Relaxed surfaces of RuSO4 (Cmcm)

Miller indices refer to the conventional cell with roughly a = 5.2 Å, b = 8.0 Å, c = 6.5 Å. A slab's termination, or an adsorbate's site, needn't be the most stable one. Unless it was free, the lattice is the bulk crystal's, which may come from another functional.

A (201) slab (40 O, 10 Ru and 10 S atoms), relaxed in r2SCAN with the first 24 atoms held:
60
Lattice="8.0793 0 0 4.0565 6.9872 0 0 0 26.9645" pbc="T T F"
O 4.111 0.113 11.342
Ru 9.516 5.479 11.485
O 2.785 3.858 11.628
O 1.889 0.761 12.017
S 4.161 3.776 12.086
O 7.91 4.227 12.154
O 4.781 5.007 12.544
Ru 0 0 12.687
O 7.354 1.98 12.83
O 4.226 2.76 13.219
S 7.975 3.212 13.287
O 10.247 6.226 13.356
O 9.351 3.129 13.745
Ru 2.62 1.508 13.888
O 8.025 6.875 14.031
O 7.129 3.778 14.421
S 9.401 6.792 14.489
O 1.014 0.257 14.558
O 5.965 1.037 14.947
Ru 5.24 3.017 15.09
O 4.515 4.997 15.233
O 9.466 5.777 15.623
S 5.135 6.228 15.691
O 3.351 2.256 15.76
O 3.691 1.683 7.505
O 9.111 3.026 7.829
Ru 1.943 1.269 7.972
S 9.678 4.364 8.358
O 5.777 3.813 8.638
O 8.107 0.304 8.652
O 3 4.162 8.854
Ru 4.444 2.574 8.951
O 5.785 0.891 9.055
S 7.134 0.793 9.632
O 8.79 4.61 9.712
O 2.676 1.38 9.881
O 7.621 2.067 10.193
Ru 6.848 3.957 10.179
O 6.218 6.034 10.271
O 11.112 6.78 10.808
S 2.741 0.24 10.874
O 5.032 3.174 11.02
O 6.498 6.128 16.174
Ru 7.884 4.52 16.331
O 9.177 2.92 16.387
O 6.379 3.183 16.815
O 4.256 6.84 16.762
S 2.45 2.738 16.942
O 3.042 3.985 17.45
O 5.64 0.962 17.642
Ru 10.429 6.02 17.606
O 2.435 1.683 17.953
O 8.571 5.358 17.989
S 6.212 2.255 18.175
O 7.648 2.052 18.639
Ru 0.726 0.352 18.683
O 6.15 5.82 18.893
O 11.422 6.286 19.135
S 7.53 5.645 19.516
O 8.081 6.872 20.041

A (201) slab (80 O, 20 Ru and 20 S atoms), relaxed in r2SCAN:
120
Lattice="8.0793 0 0 -0.0337 13.9743 0 0 0 26.4381" pbc="T T F"
O 5.638 8.285 6.888
O 1.79 0.743 7.405
S 6.964 8.399 7.428
S 2.794 1.873 7.519
O 4.113 1.13 7.685
O 5.205 11.526 7.692
O 2.216 8.435 7.849
O 0.409 4.503 7.942
Ru 4.284 13.061 7.94
Ru 2.196 12.803 8.035
O 7.482 7.146 8.072
O 6.628 0.945 8.154
O 6.058 3.3 8.449
Ru 6.842 5.223 8.368
O 1.919 10.769 8.413
S 2.442 9.441 8.83
S 6.63 2.06 9.046
O 2.69 2.581 8.984
O 4.876 6.037 9.006
O 6.672 9.78 9.201
O 3.852 9.522 9.278
O 0.771 13.38 9.399
Ru 1.171 3.909 9.503
O 2.58 5.468 9.526
Ru 5.244 11.046 9.535
O 7.99 2.297 9.588
O 6.621 12.597 9.838
S 3.953 5.57 10.044
O 1.631 9.026 10.134
O 5.737 1.739 10.29
O 7.588 5.174 10.281
S 7.977 12.707 10.362
O 4.458 4.324 10.64
O 3.665 11.941 10.709
Ru 3.781 2.367 10.785
O 7.112 7.512 10.787
Ru 7.773 9.57 10.756
O 0.495 11.438 10.782
O 3.187 0.329 10.919
O 3.921 6.623 11.179
S 7.711 6.298 11.305
O 1.923 3.138 11.474
O 5.923 10.31 11.584
S 3.734 13.132 11.578
O 7.937 13.629 11.581
O 1.036 6.37 11.674
Ru 2.364 7.985 11.845
O 5.11 13.309 12.042
Ru 6.416 0.951 12.115
O 3.704 9.549 12.133
O 7.793 2.536 12.228
O 6.911 5.792 12.49
S 1.102 2.627 12.641
O 0.839 9.28 12.604
S 5.065 9.642 12.628
O 4.775 2.194 12.703
O 2.876 12.799 12.808
O 5.7 8.379 12.982
O 1.73 1.408 13.126
Ru 4.957 6.419 13.06
O 4.221 4.47 13.312
Ru 0.96 13.433 13.378
O 0.217 11.473 13.456
O 3.041 7.053 13.63
O 1.175 3.684 13.735
S 4.848 3.251 13.797
S 0.851 10.209 13.81
O 5.078 10.572 13.834
O 7.119 0.085 13.948
O 6.237 3.342 14.21
Ru 7.614 4.927 14.323
O 2.213 10.302 14.305
O 0.806 6.542 14.396
Ru 3.552 11.867 14.593
O 4.881 13.482 14.764
O 6.059 6.223 14.857
S 2.183 6.719 14.861
O -0.007 9.541 14.855
O 4.027 2.74 14.964
S 6.285 13.553 15.133
O 1.995 13.229 15.259
O 2.763 5.548 15.519
Ru 2.169 3.51 15.653
O 2.252 7.911 15.729
O 5.421 8.414 15.656
Ru 6.223 10.282 15.682
O 6.884 12.34 15.651
O 1.492 1.554 15.798
O 0.213 4.138 16.148
S 6.019 7.145 16.076
O 6.442 0.703 16.157
O 4.286 10.826 16.304
S 1.997 0.307 16.394
O 7.375 7.254 16.6
O 3.37 0.41 16.912
Ru 4.779 1.969 16.935
O 6.04 3.58 16.85
Ru 0.673 8.806 16.903
O 5.146 6.472 17.04
O 7.324 10.071 17.237
O 2.064 10.33 17.16
S 7.4 3.818 17.392
O 1.041 13.815 17.432
O 3.261 3.297 17.454
S 3.475 10.411 17.608
O 7.972 2.578 17.99
O 3.997 9.082 18.025
Ru 7.187 0.654 18.07
O 7.402 4.932 18.284
Ru 3.721 7.048 18.403
O 6.514 12.706 18.366
O 5.541 1.374 18.496
Ru 1.633 6.79 18.498
O 3.701 11.416 18.589
O 0.712 8.326 18.746
O 1.837 4.747 18.753
S 3.157 4.005 18.919
O 4.16 5.135 19.033
S 7.032 11.453 19.01
O 0.279 11.566 19.55

A (221) slab (40 O, 10 Ru and 10 S atoms), relaxed in r2SCAN with the first 23 atoms held:
60
Lattice="4.7897 0 0 1.996 13.7221 0 0 0 25.3712" pbc="T T F"
O 4.492 13.147 10.714
O 3.745 7.541 10.872
Ru 1.996 4.467 11.027
O 0.248 1.392 11.181
O 1.496 9.508 11.339
O 2.972 2.608 11.457
S 4.399 2.438 11.963
O 5.037 3.744 11.968
Ru 1.996 7.552 12.059
O 3.745 11.36 12.15
S 4.382 12.665 12.155
O 5.809 12.496 12.661
O 2.496 5.596 12.779
O 3.745 13.711 12.937
Ru 1.996 10.637 13.091
O 5.037 7.563 13.246
O 4.29 1.956 13.403
O 2.972 8.778 13.521
S 4.399 8.609 14.027
O 5.037 9.914 14.032
Ru 0 0 14.123
O 1.749 3.808 14.214
S 2.386 5.114 14.22
O 3.73 10.948 7.46
S 4.274 0.5 7.857
O 5.553 12.9 7.916
Ru 3.85 9.232 8.052
O 0.92 0.211 8.661
O 4.499 7.122 8.651
O 3.613 1.517 8.759
Ru 3.893 12.107 8.904
O 1.952 9.029 8.982
O 1.564 3.354 9.555
O 4.811 10.285 9.639
Ru 1.946 1.571 9.942
S 1.483 10.05 9.936
O 2.177 11.324 9.893
O 3.672 5.25 9.976
S 4.366 6.547 9.997
O 0.996 6.296 10.58
O 3.801 4.943 14.693
O 2.433 11.751 14.812
O 1.738 6.158 14.997
O 3.133 0.009 15.331
Ru 4.828 3.128 15.269
O 1.028 1.313 15.402
O 4.292 8.083 15.452
S 2.46 1.01 16.226
O 3.157 2.358 16.155
Ru 4.855 5.979 16.246
O 1.759 9.871 16.202
S 2.463 11.172 16.285
O 3.897 10.873 16.571
O 5.292 4.232 16.681
Ru 4.838 9.119 17.116
O 1.923 12.147 17.171
O 3.185 6.029 17.419
O 1.085 7.321 17.467
O 3.226 8.392 18.196
S 2.503 7.066 18.288

A (001) slab (32 O, 8 Ru and 8 S atoms), relaxed in r2SCAN with the first 18 atoms held:
48
Lattice="4.7897 0 0 -0.7976 8.708 0 0 0 27.433" pbc="T T F"
O 4.29 1.303 12.477
S 4.399 2.823 12.477
O 2.972 3.356 12.477
O 1.496 5.657 12.477
S 1.606 7.177 12.477
O 0.179 7.71 12.477
O 0.248 3.232 13.717
O 2.244 7.586 13.717
Ru 0 0 14.103
Ru 1.996 4.354 14.103
O 1.749 1.122 14.49
O 3.745 5.476 14.49
O 3.813 0.998 15.73
S 2.386 1.531 15.73
O 2.496 3.051 15.73
O 1.02 5.352 15.73
S -0.407 5.885 15.73
O -0.298 7.405 15.73
O 1.547 3.168 6.537
Ru 0.067 2.451 7.416
Ru 3.12 3.681 7.463
O 3.77 5.542 8.039
O 1.602 1.082 8.173
O 3.802 1.038 9.184
S 2.383 1.487 9.334
O 1.016 5.31 9.29
S -0.342 5.911 9.323
O -0.224 7.38 9.339
O 2.482 3.036 9.353
O 3.716 5.436 10.507
O 1.8 1.081 10.601
Ru -0.786 8.702 10.841
Ru 1.989 4.361 10.854
O 0.249 3.222 11.235
O 2.252 7.576 11.241
O 1.748 1.118 16.957
O 3.743 5.48 16.959
Ru 0.007 0.001 17.366
Ru 2.004 4.365 17.369
O 0.325 3.283 17.617
O 2.29 7.614 17.635
O 4.184 1.301 18.696
O 0.119 7.628 18.72
O 2.953 3.359 18.777
O 1.422 5.647 18.752
S 4.403 2.825 18.899
S 1.563 7.156 18.856
O 2.103 7.534 20.108

A (001) slab (32 O, 8 Ru and 8 S atoms), relaxed in r2SCAN with the first 18 atoms held:
48
Lattice="4.7897 0 0 -0.7976 8.708 0 0 0 27.433" pbc="T T F"
O 4.29 1.303 12.477
S 4.399 2.823 12.477
O 2.972 3.356 12.477
O 1.496 5.657 12.477
S 1.606 7.177 12.477
O 0.179 7.71 12.477
O 0.248 3.232 13.717
O 2.244 7.586 13.717
Ru 0 0 14.103
Ru 1.996 4.354 14.103
O 1.749 1.122 14.49
O 3.745 5.476 14.49
O 3.813 0.998 15.73
S 2.386 1.531 15.73
O 2.496 3.051 15.73
O 1.02 5.352 15.73
S -0.407 5.885 15.73
O -0.298 7.405 15.73
O 1.558 3.142 6.507
Ru 0.072 2.455 7.402
Ru 3.112 3.68 7.452
O 3.763 5.542 8.044
O 1.604 1.077 8.172
O 3.802 1.037 9.19
S 2.383 1.485 9.333
O 2.477 3.034 9.346
O 1.009 5.305 9.293
S -0.348 5.91 9.325
O -0.227 7.378 9.341
O 3.71 5.438 10.511
O 1.798 1.082 10.601
Ru -0.786 8.703 10.841
Ru 1.988 4.359 10.854
O 0.248 3.221 11.235
O 2.252 7.577 11.241
O 1.744 1.12 16.956
O 3.744 5.478 16.96
Ru 0.004 0.004 17.365
Ru 2.01 4.369 17.377
O 0.353 3.294 17.634
O 2.291 7.617 17.629
O 4.15 1.322 18.659
O 0.123 7.631 18.719
O 3.007 3.437 18.83
O 1.453 5.658 18.78
S 4.416 2.829 18.918
S 1.569 7.167 18.861
O 2.111 7.575 20.103

A (121) slab (64 O, 16 Ru and 16 S atoms), relaxed in r2SCAN:
96
Lattice="8.3124 0 0 -1.8734 11.4276 0 0 0 27.0238" pbc="T T F"
S 0.782 1.432 7.101
O 1.458 2.807 7.272
O 1.86 0.354 7.411
O 8.089 1.333 8.26
O -0.352 4.803 8.396
S 5.696 8.17 8.411
O 6.509 9.835 8.488
Ru 1.354 4.271 8.621
O 6.829 7.212 8.551
O 2.505 7.26 8.557
O 3.553 4.195 8.835
Ru 0.028 10.331 8.758
O 4.861 8.252 9.633
Ru 6.034 11.357 9.676
S 1.745 7.355 9.762
O 0.727 8.396 9.844
O 6.105 0.26 9.947
Ru 7.315 5.664 9.894
O 5.302 2.977 10
O 1.043 5.981 9.994
O 2.542 0.188 10.12
S 4.363 4.106 10.054
O 5.228 5.396 10.106
O 1.346 2.951 10.19
O 2.649 7.452 11.005
O 7.937 1.639 11.219
O -0.641 4.032 11.199
O 3.516 4.128 11.248
S 0.342 2.956 11.26
Ru 4.752 7.109 11.3
Ru 5.815 1.42 11.355
O 6.105 10.094 11.426
O 2.023 10.177 11.481
S 1.142 11.333 11.507
O 6.888 6.964 11.629
O 3.812 1.162 11.824
O 0.03 11.261 12.445
O 4.362 8.826 12.515
O 1.082 3.031 12.578
S 5.186 10.102 12.559
O 4.269 11.237 12.647
Ru 2.273 8.571 12.757
Ru 3.229 2.876 12.894
O 0.332 5.92 12.925
S -0.635 7.005 12.927
O 0.15 8.312 12.929
O 4.54 5.86 12.997
O 5.315 2.815 13.169
O 5.953 10.073 13.854
O 6.729 7.028 14.026
O 2.806 4.576 14.095
S 3.591 5.883 14.097
O 2.623 6.968 14.099
Ru -0.273 10.012 14.13
Ru 0.683 4.317 14.267
O 7 1.651 14.377
O 1.874 9.857 14.445
S 6.082 2.786 14.465
O 6.906 4.062 14.509
O 2.926 1.627 14.579
O 1.018 0.298 15.2
O 4.38 5.924 15.395
S 1.814 1.555 15.516
O 0.933 2.711 15.543
O 5.163 2.794 15.598
Ru 7.326 0.04 15.669
Ru 6.516 5.779 15.724
O -0.56 8.76 15.776
O 3.597 8.856 15.825
S 2.614 9.932 15.764
O 3.332 11.249 15.805
O 0.307 5.436 16.019
O 1.61 9.937 16.834
O 2.287 1.273 16.904
O 6.04 7.492 16.918
O 1.913 6.906 17.029
S -1.407 8.782 16.969
O 5.966 9.911 17.024
O 7.037 1.2 17.077
Ru 3.953 7.224 17.129
O 2.228 4.492 17.18
Ru 5.235 1.531 17.347
S 1.211 5.533 17.262
O 6.407 4.636 17.39
O -0.597 8.692 18.189
Ru 2.928 2.557 18.266
Ru 1.602 8.617 18.403
O 4.759 3.053 18.536
O 0.451 5.628 18.467
O 4.439 5.676 18.472
S 5.573 4.718 18.613
O 3.308 8.085 18.628
O 5.052 0.128 18.764
O 2.969 1.106 19.613
O 1.498 10.081 19.751
S 4.047 0.028 19.923
